Relaxed structures: WMo6

The amount of Nb in WMo6 was varied, by putting it in place of one Mo atom (site 3 of 3) in cells of 35, 14 and 7 atoms. In each cell the atoms and the lattice relaxed.

WMo6 (I4/mmm), relaxed in HSE06:
{"group": "I4/mmm", "cell": {"a": 3.14, "c": 21.966}, "sites": [["Mo", "4e", 0, 0, 0.143], ["Mo", "4e", 0, 0, 0.2856], ["Mo", "4e", 0, 0, 0.4281], ["W", "2a", 0, 0, 0]]}

Nb substituting for Mo (site 3 of 3) in WMo6 (I4/mmm), 3.33% Nb, relaxed in r2SCAN:
{"group": "I4", "cell": {"a": 7.062, "c": 22.083}, "sites": [["Mo", "2a", 0, 0, 0.0851], ["Mo", "2a", 0, 0, 0.3719], ["Mo", "2a", 0, 0, 0.5146], ["Mo", "2a", 0, 0, 0.6571], ["Mo", "2a", 0, 0, 0.9427], ["Mo", "8c", 0.0992, 0.2999, 0.5856], ["Mo", "8c", 0.0992, 0.2999, 0.8717], ["Mo", "8c", 0.0993, 0.2997, 0.7284], ["Mo", "8c", 0.0999, 0.3, 0.4433], ["Mo", "8c", 0.0999, 0.3001, 0.0141], ["Mo", "8c", 0.1011, 0.3016, 0.1565], ["Nb", "2a", 0, 0, 0.2278], ["W", "2a", 0, 0, 0.8], ["W", "8c", 0.1011, 0.3016, 0.3006]]}

Nb substituting for Mo (site 3 of 3) in WMo6 (I4/mmm), 3.33% Nb, relaxed in PBEsol:
{"group": "I4", "cell": {"a": 7.017, "c": 21.934}, "sites": [["Mo", "2a", 0, 0, 0.085], ["Mo", "2a", 0, 0, 0.372], ["Mo", "2a", 0, 0, 0.5146], ["Mo", "2a", 0, 0, 0.657], ["Mo", "2a", 0, 0, 0.9428], ["Mo", "8c", 0.0992, 0.3, 0.5856], ["Mo", "8c", 0.0992, 0.2997, 0.7283], ["Mo", "8c", 0.0992, 0.3, 0.8718], ["Mo", "8c", 0.0999, 0.3, 0.4433], ["Mo", "8c", 0.0999, 0.3001, 0.0142], ["Mo", "8c", 0.101, 0.3014, 0.1564], ["Nb", "2a", 0, 0, 0.2277], ["W", "2a", 0, 0, 0.8], ["W", "8c", 0.101, 0.3014, 0.3005]]}

Nb substituting for Mo (site 3 of 3) in WMo6 (I4/mmm), 3.33% Nb, relaxed in HSE06:
{"group": "I4", "cell": {"a": 7.03, "c": 21.98}, "sites": [["Mo", "2a", 0, 0, 0.0851], ["Mo", "2a", 0, 0, 0.3721], ["Mo", "2a", 0, 0, 0.5146], ["Mo", "2a", 0, 0, 0.657], ["Mo", "2a", 0, 0, 0.9427], ["Mo", "8c", 0.0991, 0.2999, 0.5856], ["Mo", "8c", 0.0991, 0.2999, 0.8719], ["Mo", "8c", 0.0994, 0.2997, 0.7282], ["Mo", "8c", 0.0999, 0.3001, 0.0141], ["Mo", "8c", 0.0999, 0.3001, 0.4433], ["Mo", "8c", 0.1012, 0.3018, 0.1564], ["Nb", "2a", 0, 0, 0.2275], ["W", "2a", 0, 0, 0.8], ["W", "8c", 0.1012, 0.3018, 0.3006]]}

Nb substituting for Mo (site 3 of 3) in WMo6 (I4/mmm), 8.33% Nb, relaxed in r2SCAN:
14
Lattice="3.1629 3.1629 0 3.1623 -3.1623 0 -1.5814 -1.5814 -11.0773" pbc="T T T"
W 1.581 -1.581 -11.05
W 1.581 1.581 -11.049
Mo 0 0 -9.49
Mo 3.163 0 -9.478
Mo 1.581 -1.581 -7.899
Mo 1.581 1.581 -7.9
Mo 0 0 -6.339
Mo 3.163 0 -6.336
Mo 1.581 -1.581 -4.757
Mo 1.581 1.581 -4.753
Mo 0 0 -3.194
Mo 3.163 0 -3.192
Mo 1.581 -1.581 -1.582
Nb 1.581 1.581 -1.599

Nb substituting for Mo (site 3 of 3) in WMo6 (I4/mmm), 8.33% Nb, relaxed in PBEsol:
14
Lattice="3.1426 3.1426 0 3.1416 -3.1416 0 -1.5713 -1.5713 -11.006" pbc="T T T"
W 1.571 -1.571 -10.981
W 1.571 1.571 -10.98
Mo 0 0 -9.427
Mo 3.142 0 -9.416
Mo 1.571 -1.571 -7.847
Mo 1.571 1.571 -7.848
Mo 0 0 -6.297
Mo 3.142 0 -6.295
Mo 1.571 -1.571 -4.727
Mo 1.571 1.571 -4.724
Mo 0 0 -3.173
Mo 3.142 0 -3.17
Mo 1.571 -1.571 -1.574
Nb 1.571 1.571 -1.59

Nb substituting for Mo (site 3 of 3) in WMo6 (I4/mmm), 8.33% Nb, relaxed in HSE06:
14
Lattice="3.1482 3.1482 0 3.1486 -3.1486 0 -1.5741 -1.5741 -11.0284" pbc="T T T"
W 1.574 -1.574 -11
W 1.574 1.574 -10.999
Mo 0 0 -9.444
Mo 3.148 0 -9.43
Mo 1.574 -1.574 -7.864
Mo 1.574 1.574 -7.864
Mo 0 0 -6.311
Mo 3.148 0 -6.307
Mo 1.574 -1.574 -4.736
Mo 1.574 1.574 -4.731
Mo 0 0 -3.183
Mo 3.148 0 -3.18
Mo 1.574 -1.574 -1.58
Nb 1.574 1.574 -1.597

Nb substituting for Mo (site 3 of 3) in WMo6 (I4/mmm), 16.7% Nb, relaxed in r2SCAN:
7
Lattice="0 -3.1704 0 -3.1704 0 0 1.5852 -1.5852 -11.1352" pbc="T T T"
W -1.585 -1.585 -11.069
Mo 0 -3.17 -9.528
Mo -1.585 -1.585 -7.925
Mo 0 -3.17 -6.387
Mo -1.585 -1.585 -4.783
Mo 0 -3.17 -3.246
Nb -1.585 -1.585 -1.603

Nb substituting for Mo (site 3 of 3) in WMo6 (I4/mmm), 16.7% Nb, relaxed in PBEsol:
7
Lattice="0 -3.1498 0 -3.1498 0 0 1.5749 -1.5749 -11.0537" pbc="T T T"
W -1.575 -1.575 -10.994
Mo 0 -3.15 -9.456
Mo -1.575 -1.575 -7.867
Mo 0 -3.15 -6.338
Mo -1.575 -1.575 -4.749
Mo 0 -3.15 -3.218
Nb -1.575 -1.575 -1.593

Nb substituting for Mo (site 3 of 3) in WMo6 (I4/mmm), 16.7% Nb, relaxed in HSE06:
7
Lattice="0 -3.1551 0 -3.1551 0 0 1.5775 -1.5775 -11.104" pbc="T T T"
W -1.578 -1.578 -11.033
Mo 0 -3.155 -9.495
Mo -1.578 -1.578 -7.902
Mo 0 -3.155 -6.369
Mo -1.578 -1.578 -4.77
Mo 0 -3.155 -3.244
Nb -1.578 -1.578 -1.604
